Relaxed structures: Fm-3m Al(111) on F-43m BeS(100)

14 cells of Al(111) on 8 of BeS(100), with [1-21] along [001]; the film is strained by −0.1% and −1.2% in the plane and +0.7% along its normal. The learned potential PET-MAD placed the film on the substrate, for up to three pairs of terminations. DFT then relaxed up to 6 Å on each side of the interface, with the rest of the substrate held and the rest of the film rigid, and the same atoms of each slab alone.

The interface (Al84Be64S64), relaxed in r2SCAN+rVV10:
212
Lattice="3.4399 3.4399 0 -13.7595 13.7595 0 0 0 44.8" pbc="T T F"
Be 0 0.002 6.651
Be -3.439 3.442 6.651
Be -6.879 6.881 6.651
Be -10.319 10.321 6.651
S -0.003 1.859 6.815
S 0 5.022 6.816
S -3.442 5.299 6.815
S -3.439 8.462 6.816
S -6.882 8.739 6.815
S -6.879 11.902 6.816
S -10.322 12.179 6.815
S -10.319 15.342 6.816
Be 1.719 1.719 8.067
Be -1.721 5.159 8.067
Be 1.721 5.157 8.069
Be -5.161 8.598 8.067
Be -1.719 8.596 8.069
Be -8.601 12.038 8.067
Be -5.159 12.036 8.069
Be -8.599 15.476 8.069
S -1.726 3.438 9.292
S 1.726 3.439 9.293
S -5.165 6.878 9.292
S -1.714 6.878 9.293
S -8.605 10.318 9.292
S -5.154 10.318 9.293
S -12.045 13.758 9.292
S -8.594 13.758 9.293
Be 0 0 10.51
Be -3.44 3.44 10.51
Be 0.001 3.44 10.502
Be -6.88 6.88 10.51
Be -3.439 6.88 10.502
Be -10.32 10.319 10.51
Be -6.879 10.32 10.502
Be -10.319 13.76 10.502
S 0 1.72 11.705
S -3.44 5.16 11.705
S 0 5.16 11.705
S -6.88 8.6 11.705
S -3.44 8.6 11.705
S -10.32 12.04 11.705
S -6.88 12.04 11.705
S -10.32 15.479 11.705
Be -1.72 1.72 12.922
Be 1.72 1.72 12.922
Be -5.16 5.16 12.922
Be -1.72 5.16 12.922
Be -8.6 8.6 12.922
Be -5.16 8.6 12.922
Be -12.04 12.04 12.922
Be -8.6 12.04 12.922
S -1.72 3.44 14.138
S 1.72 3.44 14.138
S -5.16 6.88 14.138
S -1.72 6.88 14.138
S -8.6 10.32 14.138
S -5.16 10.32 14.138
S -12.04 13.759 14.138
S -8.6 13.759 14.138
Be 0 0 15.354
Be -3.44 3.44 15.354
Be 0 3.44 15.354
Be -6.88 6.88 15.354
Be -3.44 6.88 15.354
Be -10.32 10.32 15.354
Be -6.88 10.32 15.354
Be -10.32 13.759 15.354
S 0 1.72 16.57
S -3.44 5.16 16.57
S 0 5.16 16.57
S -6.88 8.6 16.57
S -3.44 8.6 16.57
S -10.32 12.04 16.57
S -6.88 12.04 16.57
S -10.32 15.479 16.57
Be -1.72 1.72 17.786
Be 1.72 1.72 17.786
Be -5.16 5.16 17.786
Be -1.72 5.16 17.786
Be -8.6 8.6 17.786
Be -5.16 8.6 17.786
Be -12.04 12.04 17.786
Be -8.6 12.04 17.786
S -1.72 3.44 19.002
S 1.72 3.44 19.002
S -5.16 6.88 19.002
S -1.72 6.88 19.002
S -8.6 10.32 19.002
S -5.16 10.32 19.002
S -12.04 13.759 19.002
S -8.6 13.759 19.002
Be 0.002 0.01 20.212
Be -3.44 3.442 20.195
Be 0.002 3.448 20.197
Be -3.441 6.875 20.2
Be -10.319 10.319 20.226
Be -6.878 10.309 20.224
Be -3.44 10.313 20.214
Be -10.322 13.768 20.221
S 0.008 1.736 21.406
S -3.448 5.159 21.386
S 0.013 5.165 21.383
S -6.879 8.584 21.448
S -3.444 8.59 21.411
S -10.317 15.494 21.444
S -6.87 12.031 21.451
S -10.33 12.05 21.451
Be -1.714 1.787 22.603
Be 1.703 1.769 22.634
Be -1.714 5.159 22.571
Be -1.721 8.544 22.608
Be -5.137 8.563 22.644
Be -8.599 12.043 22.647
Be -5.146 11.985 22.679
Be -12.053 12.081 22.677
S -1.811 3.475 23.791
S 1.753 3.509 23.846
S -1.614 6.851 23.791
S -5.177 6.819 23.858
S -5.069 10.239 23.898
S -8.634 10.324 23.869
S -12.131 13.847 23.881
S -8.575 13.758 23.881
Be -3.359 6.626 24.638
Be -0.061 3.65 24.653
Be -6.852 10.222 24.785
Be -10.362 13.852 24.805
Al -8.905 10.649 26.328
Al -8.194 13.405 26.323
Al -12.768 14.519 26.327
Al 1.724 3.511 26.396
Al -5.073 6.774 26.422
Al -4.314 9.493 26.428
Al -1.02 2.746 26.733
Al -3.042 4.797 26.654
Al -0.282 5.471 26.674
Al -2.302 7.526 26.691
Al -6.961 8.71 26.791
Al -6.274 11.514 26.815
Al -10.805 12.55 26.84
Al -10.125 15.356 26.794
Al -0.636 1.214 28.975
Al -2.621 3.213 29.022
Al 0.101 3.944 28.993
Al -4.58 5.204 28.984
Al -1.89 5.921 28.994
Al -6.546 7.124 29.002
Al -3.869 7.892 28.962
Al -8.502 9.145 29.042
Al -5.788 9.858 29.017
Al -10.467 11.037 29.021
Al -7.812 11.818 28.994
Al -12.436 13.073 29.034
Al -9.712 13.784 29.039
Al -11.735 15.741 28.967
Al 0.487 2.387 31.345
Al -1.478 4.353 31.345
Al 1.224 5.09 31.345
Al -3.444 6.318 31.345
Al -0.741 7.055 31.345
Al -5.41 8.284 31.345
Al -2.707 9.021 31.345
Al -7.375 10.249 31.345
Al -4.672 10.987 31.345
Al -9.341 12.215 31.345
Al -6.638 12.952 31.345
Al -11.307 14.181 31.345
Al -8.604 14.918 31.345
Al -10.569 16.884 31.345
Al -1.069 2.796 33.658
Al 1.634 3.534 33.658
Al -3.034 4.762 33.658
Al -0.332 5.499 33.658
Al -5 6.728 33.658
Al -2.297 7.465 33.658
Al -6.966 8.693 33.658
Al -4.263 9.43 33.658
Al -8.931 10.659 33.658
Al -6.229 11.396 33.658
Al -10.897 12.625 33.658
Al -8.194 13.362 33.658
Al -12.863 14.59 33.658
Al -10.16 15.327 33.658
Al -0.662 1.233 35.966
Al -2.628 3.199 35.966
Al 0.075 3.936 35.966
Al -4.593 5.164 35.966
Al -1.891 5.902 35.966
Al -6.559 7.13 35.966
Al -3.856 7.867 35.966
Al -8.525 9.096 35.966
Al -5.822 9.833 35.966
Al -10.49 11.061 35.966
Al -7.787 11.798 35.966
Al -12.456 13.027 35.966
Al -9.753 13.764 35.966
Al -11.719 15.73 35.966
Al 0.478 2.38 38.294
Al -1.487 4.346 38.294
Al 1.215 5.083 38.294
Al -3.453 6.311 38.294
Al -0.75 7.048 38.294
Al -5.419 8.277 38.294
Al -2.716 9.014 38.294
Al -7.384 10.242 38.294
Al -4.682 10.98 38.294
Al -9.35 12.208 38.294
Al -6.647 12.945 38.294
Al -11.316 14.174 38.294
Al -8.613 14.911 38.294
Al -10.579 16.877 38.294

The strained slab of Fm-3m Al(111) alone (Al84), relaxed in r2SCAN+rVV10:
84
Lattice="3.4399 3.4399 0 -13.7595 13.7595 0 0 0 25.6" pbc="T T F"
Al -1.016 2.841 6.971
Al 1.687 3.578 6.971
Al -2.981 4.806 6.971
Al -0.278 5.543 6.971
Al -4.947 6.772 6.971
Al -2.244 7.509 6.971
Al -6.913 8.738 6.971
Al -4.21 9.475 6.971
Al -8.878 10.703 6.971
Al -6.175 11.44 6.971
Al -10.844 12.669 6.971
Al -8.141 13.406 6.971
Al -12.809 14.634 6.971
Al -10.107 15.371 6.971
Al -0.618 1.276 9.315
Al -2.583 3.241 9.315
Al 0.119 3.978 9.315
Al -4.549 5.207 9.315
Al -1.846 5.944 9.315
Al -6.515 7.173 9.315
Al -3.812 7.91 9.315
Al -8.48 9.138 9.315
Al -5.777 9.875 9.315
Al -10.446 11.104 9.315
Al -7.743 11.841 9.315
Al -12.412 13.07 9.315
Al -9.709 13.807 9.315
Al -11.674 15.772 9.315
Al 0.522 2.418 11.643
Al -1.444 4.384 11.643
Al 1.259 5.121 11.643
Al -3.41 6.349 11.643
Al -0.707 7.087 11.643
Al -5.375 8.315 11.643
Al -2.673 9.052 11.643
Al -7.341 10.281 11.643
Al -4.638 11.018 11.643
Al -9.307 12.246 11.643
Al -6.604 12.983 11.643
Al -11.272 14.212 11.643
Al -8.57 14.949 11.643
Al -10.535 16.915 11.643
Al -1.035 2.828 13.956
Al 1.668 3.565 13.956
Al -3 4.793 13.956
Al -0.297 5.53 13.956
Al -4.966 6.759 13.956
Al -2.263 7.496 13.956
Al -6.932 8.725 13.956
Al -4.229 9.462 13.956
Al -8.897 10.69 13.956
Al -6.194 11.427 13.956
Al -10.863 12.656 13.956
Al -8.16 13.393 13.956
Al -12.828 14.621 13.956
Al -10.126 15.359 13.956
Al -0.628 1.264 16.263
Al -2.593 3.23 16.263
Al 0.109 3.967 16.263
Al -4.559 5.196 16.263
Al -1.856 5.933 16.263
Al -6.525 7.161 16.263
Al -3.822 7.898 16.263
Al -8.49 9.127 16.263
Al -5.788 9.864 16.263
Al -10.456 11.092 16.263
Al -7.753 11.83 16.263
Al -12.422 13.058 16.263
Al -9.719 13.795 16.263
Al -11.685 15.761 16.263
Al 0.512 2.411 18.592
Al -1.453 4.377 18.592
Al 1.249 5.114 18.592
Al -3.419 6.342 18.592
Al -0.716 7.08 18.592
Al -5.385 8.308 18.592
Al -2.682 9.045 18.592
Al -7.35 10.274 18.592
Al -4.647 11.011 18.592
Al -9.316 12.239 18.592
Al -6.613 12.976 18.592
Al -11.281 14.205 18.592
Al -8.579 14.942 18.592
Al -10.544 16.908 18.592

The interface (Al84Be64S64), relaxed in r2SCAN+rVV10:
212
Lattice="3.4399 3.4399 0 -13.7595 13.7595 0 0 0 48" pbc="T T F"
S -0.003 5.164 7.075
S -3.443 8.604 7.075
S -6.882 12.043 7.075
S -10.322 15.483 7.075
Be -1.294 5.158 8.499
Be 1.286 5.158 8.501
Be -4.734 8.598 8.499
Be -2.154 8.598 8.501
Be -8.174 12.038 8.499
Be -5.594 12.038 8.501
Be -11.614 15.477 8.499
Be -9.033 15.477 8.501
S -1.725 3.438 9.593
S 1.72 3.438 9.592
S -5.164 6.878 9.593
S -1.72 6.878 9.592
S -8.604 10.318 9.593
S -5.16 10.318 9.592
S -12.044 13.758 9.593
S -8.6 13.758 9.592
Be -0.002 0.022 10.819
Be -0.002 3.416 10.814
Be -3.442 3.462 10.819
Be -6.882 6.902 10.819
Be -3.442 6.855 10.814
Be -10.322 10.341 10.819
Be -6.882 10.295 10.814
Be -10.322 13.735 10.814
S 0 1.721 12.034
S -3.44 5.16 12.034
S 0 5.157 12.011
S -6.879 8.6 12.034
S -3.44 8.597 12.011
S -10.319 12.04 12.034
S -6.879 12.036 12.011
S -10.319 15.476 12.011
Be -1.72 1.72 13.232
Be 1.72 1.72 13.232
Be -5.16 5.16 13.232
Be -1.72 5.16 13.232
Be -8.6 8.6 13.232
Be -5.16 8.6 13.232
Be -12.04 12.04 13.232
Be -8.6 12.04 13.232
S -1.72 3.44 14.448
S 1.72 3.44 14.448
S -5.16 6.88 14.448
S -1.72 6.88 14.448
S -8.6 10.32 14.448
S -5.16 10.32 14.448
S -12.04 13.759 14.448
S -8.6 13.759 14.448
Be 0 0 15.664
Be -3.44 3.44 15.664
Be 0 3.44 15.664
Be -6.88 6.88 15.664
Be -3.44 6.88 15.664
Be -10.32 10.32 15.664
Be -6.88 10.32 15.664
Be -10.32 13.759 15.664
S 0 1.72 16.88
S -3.44 5.16 16.88
S 0 5.16 16.88
S -6.88 8.6 16.88
S -3.44 8.6 16.88
S -10.32 12.04 16.88
S -6.88 12.04 16.88
S -10.32 15.479 16.88
Be -1.72 1.72 18.096
Be 1.72 1.72 18.096
Be -5.16 5.16 18.096
Be -1.72 5.16 18.096
Be -8.6 8.6 18.096
Be -5.16 8.6 18.096
Be -12.04 12.04 18.096
Be -8.6 12.04 18.096
S -1.72 3.44 19.312
S 1.72 3.44 19.312
S -5.16 6.88 19.312
S -1.72 6.88 19.312
S -8.6 10.32 19.312
S -5.16 10.32 19.312
S -12.04 13.759 19.312
S -8.6 13.759 19.312
Be 0 0 20.529
Be -3.44 3.44 20.529
Be 0 3.44 20.529
Be -6.88 6.88 20.529
Be -3.44 6.88 20.529
Be -10.32 10.32 20.529
Be -6.88 10.32 20.529
Be -10.32 13.759 20.529
S 0 5.159 21.741
S -6.873 8.601 21.745
S -3.438 8.601 21.737
S -10.325 12.038 21.743
S -6.879 12.039 21.724
S -10.323 15.477 21.735
S -0.002 1.715 21.755
S -3.44 5.162 21.756
Be -8.587 12.036 22.932
Be -5.17 12.041 22.934
Be -1.706 5.16 22.965
Be 1.705 5.154 22.965
Be -5.143 8.607 22.957
Be -1.735 8.612 22.963
Be -12.027 15.464 22.959
Be -8.617 15.471 22.951
S -8.601 10.319 24.147
S -1.718 3.437 24.199
S 1.718 3.421 24.185
S -5.175 6.898 24.197
S -1.72 6.89 24.186
S -5.157 10.337 24.172
S -12.026 13.739 24.191
S -8.601 13.742 24.164
Be 0.006 0.371 25.242
Be -3.447 6.499 25.248
Be -6.886 9.942 25.219
Be -10.318 10.703 25.217
Be 0.006 3.009 25.266
Be -3.444 3.854 25.262
Be -6.902 7.34 25.266
Be -10.296 13.293 25.251
S -0.05 1.672 26.696
S -3.415 5.187 26.694
S -6.874 8.675 26.698
S -10.315 11.971 26.694
Al 0.283 1.438 29.217
Al -3.66 5.333 29.225
Al -7.595 9.258 29.261
Al -9.552 11.258 29.287
Al -2.928 8.038 29.42
Al -6.857 11.975 29.378
Al -10.778 15.931 29.442
Al -1.684 3.392 29.476
Al 1.012 4.127 29.458
Al -0.956 6.08 29.455
Al -5.608 7.292 29.459
Al -4.89 10.003 29.473
Al -11.526 13.241 29.452
Al -8.816 13.959 29.473
Al -5.216 5.738 31.75
Al -9.152 9.679 31.712
Al -6.469 10.41 31.744
Al -8.416 12.366 31.742
Al -1.276 1.815 31.759
Al 1.403 2.544 31.753
Al -3.262 3.795 31.762
Al -0.546 4.528 31.778
Al -2.535 6.474 31.752
Al -7.194 7.723 31.764
Al -4.481 8.447 31.772
Al -11.105 11.643 31.763
Al -13.088 13.624 31.757
Al -10.381 14.354 31.776
Al -0.152 2.958 34.088
Al 2.551 3.695 34.088
Al -2.117 4.924 34.088
Al 0.586 5.661 34.088
Al -4.083 6.889 34.088
Al -1.38 7.627 34.088
Al -6.049 8.855 34.088
Al -3.346 9.592 34.088
Al -8.014 10.821 34.088
Al -5.311 11.558 34.088
Al -9.98 12.786 34.088
Al -7.277 13.523 34.088
Al -11.945 14.752 34.088
Al -9.243 15.489 34.088
Al 0.258 1.402 36.401
Al -1.708 3.368 36.401
Al 0.995 4.105 36.401
Al -3.673 5.333 36.401
Al -0.971 6.07 36.401
Al -5.639 7.299 36.401
Al -2.936 8.036 36.401
Al -7.605 9.264 36.401
Al -4.902 10.002 36.401
Al -9.57 11.23 36.401
Al -6.868 11.967 36.401
Al -11.536 13.196 36.401
Al -8.833 13.933 36.401
Al -10.799 15.899 36.401
Al -1.301 1.804 38.709
Al 1.402 2.541 38.709
Al -3.267 3.77 38.709
Al -0.564 4.507 38.709
Al -5.232 5.736 38.709
Al -2.53 6.473 38.709
Al -7.198 7.701 38.709
Al -4.495 8.438 38.709
Al -9.164 9.667 38.709
Al -6.461 10.404 38.709
Al -11.129 11.633 38.709
Al -8.426 12.37 38.709
Al -13.095 13.598 38.709
Al -10.392 14.335 38.709
Al -0.161 2.951 41.038
Al 2.542 3.688 41.038
Al -2.126 4.917 41.038
Al 0.576 5.654 41.038
Al -4.092 6.882 41.038
Al -1.389 7.62 41.038
Al -6.058 8.848 41.038
Al -3.355 9.585 41.038
Al -8.023 10.814 41.038
Al -5.321 11.551 41.038
Al -9.989 12.779 41.038
Al -7.286 13.516 41.038
Al -11.955 14.745 41.038
Al -9.252 15.482 41.038
